Relaxed point defects in GaScB2O6 (R-3)

Each is one defect in a periodic cell, named by the atoms that it adds and removes. Nearby atoms may have rearranged, and its site needn't be the most stable one. Unless it was free, the lattice is the bulk crystal's, which may come from another functional.

One O vacancy (B26Ga13O77Sc13), relaxed in r2SCAN:
129
Lattice="-2.3293 9.4138 4.9363 9.3173 -2.6897 4.9363 6.988 6.7242 -4.9363" pbc="T T T"
Sc 9.327 5.313 -2.53
Sc 4.721 5.41 -2.453
Sc 6.968 9.442 -2.484
O 6.051 2.781 -1.181
O 3.947 3.884 -1.172
O 8.611 3.858 -1.177
O 10.96 5.495 -1.187
O 6.545 5.594 -1.167
B 11.603 6.717 -1.169
O 3.726 6.777 -1.174
O 6.312 7.927 -1.161
O 10.847 7.864 -1.22
O 4.012 9.537 -1.19
O 8.643 9.536 -1.21
B 4.644 10.758 -1.153
O 6.02 10.82 -1.187
B 4.673 2.715 -1.147
B 7.133 6.831 -1.035
Ga 9.08 7.848 -0.178
Ga 2.338 4.042 -0.002
Ga 7.016 4.045 0.014
Ga 11.649 4.019 0.002
Ga 4.658 8.081 0.004
Ga 6.98 12.092 -0.021
B 6.991 1.349 1.148
B 4.665 5.383 1.148
B 13.964 5.385 1.14
B 2.331 9.415 1.15
B 11.603 9.404 1.131
B 4.661 13.447 1.136
O 3.059 0.168 1.176
O 0.956 1.271 1.214
B 2.33 1.338 1.153
O 5.615 1.3 1.167
O 2.972 2.555 1.164
O 7.64 2.563 1.178
O 12.322 2.565 1.203
O 0.734 4.222 1.164
O 5.4 4.219 1.167
O 10.059 4.191 1.188
O 14.712 4.227 1.179
O 3.289 5.327 1.184
O 7.953 5.314 1.202
O 12.591 5.327 1.168
B 9.329 5.356 1.171
O 5.308 6.601 1.168
O 9.95 6.577 1.164
O 14.605 6.603 1.159
O 3.06 8.247 1.178
O 12.364 8.245 1.156
O 10.245 9.346 1.177
O 5.591 9.382 1.174
B 6.97 9.428 1.174
O 2.975 10.632 1.178
O 7.614 10.645 1.172
O 5.397 12.289 1.174
O 3.288 13.403 1.184
O 7.944 13.398 1.173
O 5.307 14.665 1.155
O 7.694 8.269 1.265
Sc 11.622 6.745 2.442
Sc 9.332 10.699 2.437
Sc 4.643 2.683 2.474
Sc 9.323 2.682 2.48
Sc 2.328 6.719 2.471
Sc 6.986 6.725 2.49
Sc 4.657 10.767 2.473
O 5.993 0.052 3.745
O 6.339 2.812 3.749
O 8.674 -1.216 3.768
B 9.316 0.002 3.794
O 10.693 0.053 3.77
O 8.575 1.161 3.76
O 11.015 2.823 3.765
B 2.318 4.014 3.789
B 6.984 4.03 3.789
B 11.661 4.039 3.785
O 3.693 4.074 3.757
O 8.36 4.082 3.766
O 1.594 5.193 3.765
O 6.248 5.193 3.767
O 10.925 5.202 3.755
O 8.676 6.846 3.771
O -0.645 6.854 3.751
O 4.015 6.851 3.762
B -0.002 8.071 3.782
O 1.375 8.126 3.761
B 4.658 8.069 3.795
O 6.032 8.123 3.774
B 9.316 8.066 3.802
O 10.691 8.12 3.769
O -0.731 9.241 3.762
O 3.926 9.237 3.762
O 8.586 9.232 3.789
O 13.23 9.234 3.76
O 1.704 10.909 3.758
O 6.351 10.889 3.765
O 11.002 10.889 3.765
B 7.012 12.097 3.791
O 8.383 12.142 3.762
B 11.643 12.105 3.79
O 13.02 12.157 3.761
O 10.915 13.276 3.763
Ga 6.963 1.345 4.928
Ga 4.653 5.368 4.94
Ga 9.321 5.378 4.937
Ga 2.334 9.423 4.931
Ga 6.997 9.419 4.948
Ga 11.641 9.416 4.937
O 7.937 2.637 6.108
B 9.313 2.695 6.076
O 5.287 3.897 6.101
O 9.958 3.911 6.112
O 3.059 5.556 6.114
O 7.718 5.558 6.117
B 2.341 6.722 6.086
O 5.609 6.671 6.12
B 6.985 6.724 6.092
O 10.272 6.674 6.118
O 2.972 7.943 6.114
O 7.629 7.942 6.127
O 5.395 9.597 6.118
O 10.063 9.594 6.127
O 7.962 10.714 6.128
B 9.34 10.767 6.104
Sc 6.967 4.03 7.391
Sc 4.657 8.074 7.408
Sc 9.323 8.073 7.406
Ga 6.986 6.729 9.865
